Relaxed structures: Fddd TiSi2(001) on Pnma SnSe(100)

2 cells of TiSi2(001) on 2 of SnSe(100), with [110] along [001]; the film is strained by −0.4% and −3.1% in the plane and +0.9% along its normal. The learned potential PET-MAD placed the film on the substrate, for up to three pairs of terminations. DFT then relaxed up to 6 Å on each side of the interface, with the rest of the substrate held and the rest of the film rigid, and the same atoms of each slab alone.

The interface (16 Se, 24 Si, 16 Sn and 12 Ti atoms), relaxed in r2SCAN+rVV10:
68
Lattice="0 4.6081 0 -8.2244 0 0 0 0 48" pbc="T T F"
Sn -5.156 4.126 7.166
Sn -1.044 4.126 7.166
Se -7.212 2.27 7.471
Se -3.1 2.27 7.471
Se -5.158 4.575 9.869
Se -1.046 4.575 9.869
Sn -7.215 1.81 10.171
Sn -3.103 1.81 10.171
Sn -5.14 2.869 12.93
Sn -1.028 2.869 12.93
Se -7.196 0.089 13.266
Se -3.084 0.089 13.266
Se -5.14 2.393 15.655
Se -1.028 2.393 15.655
Sn -7.196 0.565 15.991
Sn -3.084 0.565 15.991
Sn -5.14 4.043 18.673
Sn -1.028 4.043 18.673
Se -7.196 2.216 19.009
Se -3.084 2.216 19.009
Se -5.14 4.519 21.398
Se -1.028 4.519 21.398
Sn -7.196 1.739 21.734
Sn -3.084 1.739 21.734
Sn -1.003 3.242 24.14
Se -7.194 0.351 24.648
Sn -5.108 3.182 24.645
Se -3.029 0.357 24.7
Sn -7.183 0.498 27.622
Se -0.93 2.559 27.65
Se -5.077 2.891 27.564
Sn -3.031 0.509 27.67
Ti -5.109 4.03 30.036
Ti -0.999 1.709 30.08
Si -3.679 1.746 30.234
Si -7.792 4.018 30.225
Si -2.421 3.99 30.22
Si -6.547 1.737 30.255
Si -7.846 1.747 32.318
Ti -5.106 1.743 32.322
Si -2.382 1.71 32.313
Si -6.479 4.025 32.298
Ti -0.998 4.022 32.318
Si -3.732 4.052 32.293
Ti -7.164 0.577 34.457
Si -4.448 0.555 34.455
Si -1.653 0.604 34.456
Si -5.772 2.913 34.456
Ti -3.053 2.885 34.458
Si -0.333 2.854 34.458
Si -5.758 0.607 36.579
Ti -3.052 0.58 36.566
Si -0.345 0.555 36.582
Ti -7.164 2.884 36.566
Si -4.457 2.859 36.582
Si -1.645 2.911 36.579
Si -6.485 1.703 38.7
Ti -0.997 1.733 38.735
Si -3.729 1.766 38.7
Ti -5.109 4.037 38.735
Si -2.373 4.007 38.7
Si -7.841 4.07 38.7
Si -7.739 1.746 40.819
Ti -5.107 1.735 40.849
Si -2.476 1.724 40.822
Si -6.588 4.028 40.822
Ti -0.995 4.039 40.849
Si -3.627 4.05 40.819

The slab of Pnma SnSe(100) alone (16 Se and 16 Sn atoms), relaxed in r2SCAN+rVV10:
32
Lattice="0 4.6081 0 -8.2244 0 0 0 0 33.6" pbc="T T F"
Sn -5.156 4.126 6.641
Sn -1.044 4.126 6.641
Se -7.212 2.27 6.946
Se -3.1 2.27 6.946
Se -5.158 4.575 9.343
Se -1.046 4.575 9.343
Sn -7.215 1.81 9.645
Sn -3.103 1.81 9.645
Sn -5.14 2.869 12.405
Sn -1.028 2.869 12.405
Se -7.196 0.089 12.74
Se -3.084 0.089 12.74
Se -5.14 2.393 15.13
Se -1.028 2.393 15.13
Sn -7.196 0.565 15.465
Sn -3.084 0.565 15.465
Sn -5.14 4.043 18.148
Sn -1.028 4.043 18.148
Se -7.196 2.216 18.483
Se -3.084 2.216 18.483
Se -5.14 4.519 20.872
Se -1.028 4.519 20.872
Sn -7.196 1.739 21.208
Sn -3.084 1.739 21.208
Sn -5.131 2.785 23.943
Sn -1.019 2.785 23.943
Se -7.187 0.032 24.256
Se -3.075 0.032 24.256
Se -5.131 2.333 26.639
Se -1.019 2.333 26.639
Sn -7.187 0.482 26.933
Sn -3.075 0.482 26.933

The strained slab of Fddd TiSi2(001) alone (24 Si and 12 Ti atoms), relaxed in r2SCAN+rVV10:
36
Lattice="0 4.6081 0 -8.2244 0 0 0 0 24" pbc="T T F"
Si -6.57 1.723 6.668
Ti -0.99 1.742 6.654
Si -3.633 1.76 6.668
Ti -5.102 4.046 6.654
Si -2.458 4.027 6.668
Si -7.745 4.064 6.668
Ti -5.102 1.74 8.762
Si -2.387 1.713 8.806
Si -7.815 1.769 8.805
Si -6.5 4.017 8.806
Ti -0.989 4.045 8.762
Si -3.703 4.073 8.805
Ti -7.158 0.588 10.948
Si -4.452 0.562 10.934
Si -1.639 0.614 10.934
Si -5.751 2.918 10.934
Ti -3.046 2.892 10.948
Si -0.339 2.866 10.934
Ti -3.046 0.587 13.044
Ti -7.158 2.891 13.044
Si -5.751 0.614 13.056
Si -0.339 0.562 13.059
Si -4.451 2.866 13.059
Si -1.639 2.918 13.056
Si -6.478 1.71 15.177
Ti -0.99 1.74 15.212
Si -3.722 1.773 15.177
Ti -5.102 4.044 15.212
Si -2.366 4.014 15.177
Si -7.834 4.077 15.177
Ti -5.101 1.742 17.327
Si -2.469 1.731 17.3
Si -7.733 1.753 17.297
Si -6.581 4.035 17.3
Ti -0.989 4.046 17.327
Si -3.621 4.057 17.297
